Relaxed structures: Fm-3m YP(100) on Cmcm BaPdS2(010)

7 cells of YP(100) on 3 of BaPdS2(010), with [013] along [101]; the film is strained by +3.3% and −2.0% in the plane and +0.1% along its normal. The learned potential PET-MAD placed the film on the substrate, for up to three pairs of terminations. DFT then relaxed up to 6 Å on each side of the interface, with the rest of the substrate held and the rest of the film rigid, and the same atoms of each slab alone.

The interface (30 Ba, 35 P, 30 Pd, 60 S and 35 Y atoms), relaxed in r2SCAN+rVV10:
190
Lattice="5.6048 6.7771 0 -11.2096 6.7771 0 0 0 51.84" pbc="T T F"
Ba -4.21 3.394 6.708
Ba 1.395 3.394 6.708
Ba -4.21 10.171 6.708
S -1.403 1.616 7.041
S -7.008 5.174 7.044
S -1.403 5.174 7.044
S 4.202 5.174 7.044
S -7.008 8.393 7.041
S -1.403 8.393 7.041
Pd -0.004 0.007 8.091
Pd -8.404 6.783 8.095
Pd -5.609 6.784 8.091
Pd -2.799 6.783 8.095
Pd -0.004 6.784 8.091
Pd 2.806 6.783 8.095
S -4.205 5.168 9.162
S 1.4 5.168 9.162
S -9.808 8.397 9.162
S -4.203 8.397 9.162
S 1.401 8.397 9.162
S -4.205 11.945 9.162
Ba -1.399 3.389 9.739
Ba -7.004 10.166 9.739
Ba -1.399 10.166 9.739
Ba -9.808 6.777 11.865
Ba -4.204 6.777 11.865
Ba 1.401 6.777 11.865
S -1.401 1.78 12.442
S -7.006 4.997 12.442
S -1.401 4.997 12.442
S -7.006 8.557 12.442
S -1.401 8.557 12.442
S -7.006 11.774 12.442
Pd -5.605 3.389 13.47
Pd -2.802 3.389 13.47
Pd 0 3.389 13.47
Pd 2.802 3.389 13.47
Pd -5.605 10.166 13.47
Pd -2.802 10.166 13.47
S 1.401 1.78 14.498
S -4.204 4.997 14.498
S 1.401 4.997 14.498
S -4.204 8.557 14.498
S 1.401 8.557 14.498
S -4.204 11.774 14.498
Ba -7.006 6.777 15.075
Ba -1.401 6.777 15.075
Ba 4.204 6.777 15.075
Ba -4.204 3.389 17.199
Ba 1.401 3.389 17.199
Ba -4.204 10.166 17.199
S -1.401 1.609 17.775
S -7.006 5.168 17.775
S -1.401 5.168 17.775
S 4.204 5.168 17.775
S -7.006 8.386 17.775
S -1.401 8.386 17.775
Pd 0 0 18.803
Pd -8.407 6.777 18.803
Pd -5.605 6.777 18.803
Pd -2.802 6.777 18.803
Pd 0 6.777 18.803
Pd 2.802 6.777 18.803
S -4.204 5.168 19.832
S 1.401 5.168 19.832
S -9.808 8.386 19.832
S -4.204 8.386 19.832
S 1.401 8.386 19.832
S -4.204 11.945 19.832
Ba -1.401 3.389 20.408
Ba -7.006 10.166 20.408
Ba -1.401 10.166 20.408
Ba -9.808 6.777 22.532
Ba -4.204 6.777 22.532
Ba 1.401 6.777 22.532
S -1.401 1.78 23.109
S -7.006 4.997 23.109
S -1.401 4.997 23.109
S -7.006 8.557 23.109
S -1.401 8.557 23.109
S -7.006 11.774 23.109
Pd -5.605 3.389 24.137
Pd -2.802 3.389 24.137
Pd 0 3.389 24.137
Pd 2.802 3.389 24.137
Pd -5.605 10.166 24.137
Pd -2.802 10.166 24.137
S 1.401 1.78 25.165
S -4.204 4.997 25.165
S 1.401 4.997 25.165
S -4.204 8.557 25.165
S 1.401 8.557 25.165
S -4.204 11.774 25.165
Ba -7.006 6.777 25.741
Ba -1.401 6.777 25.741
Ba 4.204 6.777 25.741
Ba -4.206 3.358 27.855
Ba 1.41 3.426 27.863
Ba -4.176 10.14 27.888
S -1.508 1.564 28.41
S -1.347 5.118 28.352
S -6.965 5.22 28.429
S 4.159 5.153 28.424
S -1.44 8.341 28.399
S -6.854 8.353 28.503
Pd -0.022 0.015 29.435
Pd -2.763 6.668 29.498
Pd -0.015 6.744 29.49
Pd -8.387 6.823 29.488
Pd -5.54 6.707 29.626
Pd 2.773 6.739 29.57
S 1.351 1.644 30.429
S -4.201 12.018 30.522
S -4.138 5.028 30.559
S 1.326 5.236 30.7
S 1.345 8.252 30.691
S -4.027 8.211 30.754
Ba -1.399 10.133 30.82
Ba -1.436 3.369 30.869
Ba -6.905 10.226 30.896
Y 1.121 6.743 33.197
P -2.077 1.481 33.715
P -1.337 5.263 33.685
Y -3.071 7.695 33.683
P 2.772 4.293 33.773
P -0.637 9.198 33.752
P -4.615 10.151 33.796
Y -3.834 3.906 33.863
P -5.461 6.249 33.879
Y -6.091 12.619 33.934
Y 0.374 2.846 33.994
P -9.317 7.248 33.961
Y -7.845 4.87 34.065
Y -6.949 8.632 34.119
Y -2.191 1.433 36.605
P -3.754 3.845 36.633
Y -1.329 5.331 36.573
P 1.056 6.758 36.583
P -2.955 7.712 36.598
Y -0.54 9.121 36.613
P 0.252 2.9 36.689
Y 2.638 4.391 36.655
P -7.764 4.798 36.734
Y -5.33 6.25 36.69
Y -9.371 7.243 36.736
Y -4.548 10.123 36.682
P -6.162 12.577 36.677
P -6.952 8.695 36.761
P -2.153 1.43 39.497
Y 0.249 2.882 39.497
Y -3.754 3.85 39.497
P 2.651 4.334 39.497
Y -7.758 4.818 39.497
P -1.352 5.303 39.497
P -5.356 6.271 39.497
Y 1.05 6.755 39.497
P -9.359 7.239 39.497
Y -2.954 7.723 39.497
Y -6.957 8.691 39.497
P -0.551 9.175 39.497
P -4.555 10.143 39.497
Y -6.156 12.564 39.497
Y -2.153 1.433 42.34
P 0.247 2.886 42.311
P -3.757 3.854 42.311
Y 2.651 4.337 42.34
P -7.76 4.822 42.311
Y -1.352 5.305 42.34
Y -5.356 6.274 42.34
P 1.047 6.759 42.311
Y -9.359 7.242 42.34
P -2.956 7.727 42.311
P -6.96 8.695 42.311
Y -0.552 9.178 42.34
Y -4.555 10.146 42.34
P -6.159 12.568 42.311
Y 0.25 2.887 45.06
Y -3.753 3.856 45.06
Y -7.757 4.824 45.06
Y 1.051 6.76 45.06
Y -2.953 7.728 45.06
Y -6.956 8.696 45.06
Y -6.156 12.569 45.06
P -2.152 1.435 45.18
P 2.652 4.339 45.18
P -1.351 5.307 45.18
P -5.354 6.275 45.18
P -9.358 7.244 45.18
P -0.55 9.18 45.18
P -4.554 10.148 45.18

The strained slab of Fm-3m YP(100) alone (35 P and 35 Y atoms), relaxed in r2SCAN+rVV10:
70
Lattice="5.6048 6.7771 0 -11.2096 6.7771 0 0 0 25.6" pbc="T T F"
P -2.139 1.418 7.109
P 2.665 4.322 7.109
P -1.339 5.291 7.109
P -5.342 6.259 7.109
P -9.346 7.227 7.109
P -0.538 9.163 7.109
P -4.541 10.132 7.109
Y 0.263 2.87 7.233
Y -3.741 3.838 7.233
Y -7.744 4.806 7.233
Y 1.063 6.743 7.233
Y -2.94 7.711 7.233
Y -6.944 8.679 7.233
Y -6.143 12.552 7.233
Y -2.139 1.417 9.963
P 0.263 2.869 9.98
P -3.74 3.837 9.98
Y 2.665 4.321 9.963
P -7.744 4.805 9.98
Y -1.338 5.289 9.963
Y -5.342 6.258 9.963
P 1.064 6.742 9.98
Y -9.345 7.225 9.963
P -2.94 7.71 9.98
P -6.943 8.678 9.98
Y -0.538 9.162 9.963
Y -4.541 10.13 9.963
P -6.143 12.551 9.98
P -2.139 1.415 12.801
Y 0.263 2.868 12.801
Y -3.74 3.836 12.801
P 2.665 4.32 12.801
Y -7.744 4.804 12.801
P -1.338 5.288 12.801
P -5.342 6.256 12.801
Y 1.064 6.74 12.801
P -9.345 7.224 12.801
Y -2.94 7.708 12.801
Y -6.943 8.677 12.801
P -0.538 9.161 12.801
P -4.541 10.129 12.801
Y -6.142 12.549 12.801
Y -2.139 1.418 15.644
P 0.261 2.871 15.615
P -3.743 3.84 15.615
Y 2.665 4.323 15.644
P -7.746 4.808 15.615
Y -1.338 5.291 15.644
Y -5.342 6.259 15.644
P 1.061 6.744 15.615
Y -9.345 7.227 15.644
P -2.942 7.712 15.615
P -6.946 8.68 15.615
Y -0.538 9.163 15.644
Y -4.541 10.132 15.644
P -6.145 12.553 15.615
Y 0.264 2.873 18.364
Y -3.74 3.841 18.364
Y -7.743 4.809 18.364
Y 1.065 6.745 18.364
Y -2.939 7.714 18.364
Y -6.942 8.682 18.364
Y -6.142 12.554 18.364
P -2.138 1.42 18.484
P 2.666 4.325 18.484
P -1.337 5.293 18.484
P -5.34 6.261 18.484
P -9.344 7.229 18.484
P -0.536 9.165 18.484
P -4.54 10.134 18.484
